Relaxed structures: Fm-3m Au(100) on I-42m Cu2ZnGeSe4(001)

4 cells of Au(100) on 1 of Cu2ZnGeSe4(001), with [01-1] along [100]; the film is strained by −4.3% and −4.3% in the plane and +6.4% along its normal. The learned potential PET-MAD placed the film on the substrate, for up to three pairs of terminations. DFT then relaxed up to 6 Å on each side of the interface, with the rest of the substrate held and the rest of the film rigid, and the same atoms of each slab alone.

The interface (Au24Cu8Ge4Se16Zn4), relaxed in r2SCAN+rVV10:
56
Lattice="5.5615 0 0 0 5.5615 0 0 0 48" pbc="T T F"
Cu 2.776 0.016 7.179
Se 4.402 1.509 7.368
Se 1.171 4.062 7.368
Zn 2.779 2.779 8.78
Ge 5.56 5.56 8.84
Se 1.375 1.36 10.277
Se 4.185 4.201 10.277
Cu 2.781 0 11.619
Cu 0 2.781 11.619
Se 4.144 1.417 12.964
Se 1.417 4.144 12.964
Zn 0 0 14.403
Ge 2.781 2.781 14.403
Se 1.417 1.417 15.843
Se 4.144 4.144 15.843
Cu 2.781 0 17.187
Cu 0 2.781 17.187
Se 4.198 1.363 18.532
Se 1.363 4.198 18.532
Ge 0 0 19.971
Zn 2.781 2.781 19.971
Se 1.363 1.363 21.411
Se 4.198 4.198 21.411
Cu 5.56 2.779 22.751
Cu 2.779 5.56 22.76
Se 4.152 1.413 24.09
Se 1.403 4.148 24.089
Ge 2.776 2.779 25.527
Zn 5.557 5.56 25.564
Se 1.525 1.322 26.974
Se 4.027 4.235 26.975
Cu 5.551 2.772 28.06
Au 4.15 1.339 29.838
Au 1.379 1.404 29.843
Au 4.155 4.133 29.843
Au 1.384 4.2 29.84
Au 2.762 2.769 32.024
Au 5.542 2.768 32.038
Au 2.763 5.55 31.991
Au 5.543 5.549 32.031
Au 1.369 1.377 34.184
Au 4.146 1.375 34.221
Au 1.368 4.161 34.221
Au 4.145 4.159 34.184
Au 2.754 2.767 36.384
Au 5.535 2.767 36.384
Au 2.754 5.548 36.384
Au 5.535 5.548 36.384
Au 1.359 1.368 38.586
Au 4.14 1.368 38.586
Au 1.359 4.149 38.586
Au 4.14 4.149 38.586
Au 2.752 2.76 40.797
Au 5.532 2.76 40.797
Au 2.752 5.541 40.797
Au 5.532 5.541 40.797

The strained slab of Fm-3m Au(100) alone (Au24), relaxed in r2SCAN+rVV10:
24
Lattice="5.5615 0 0 0 5.5615 0 0 0 25.6" pbc="T T F"
Au 1.374 1.372 7.332
Au 4.155 1.375 7.332
Au 1.369 4.153 7.332
Au 4.15 4.155 7.332
Au 2.756 2.764 9.512
Au 5.537 2.766 9.51
Au 2.758 5.544 9.511
Au 5.538 5.547 9.512
Au 1.363 1.377 11.695
Au 4.143 1.377 11.695
Au 1.361 4.158 11.695
Au 4.142 4.157 11.696
Au 2.749 2.767 13.891
Au 5.529 2.767 13.891
Au 2.749 5.548 13.891
Au 5.529 5.548 13.891
Au 1.354 1.369 16.093
Au 4.135 1.369 16.093
Au 1.354 4.149 16.093
Au 4.135 4.149 16.093
Au 2.746 2.76 18.303
Au 5.527 2.76 18.303
Au 2.746 5.541 18.303
Au 5.527 5.541 18.303
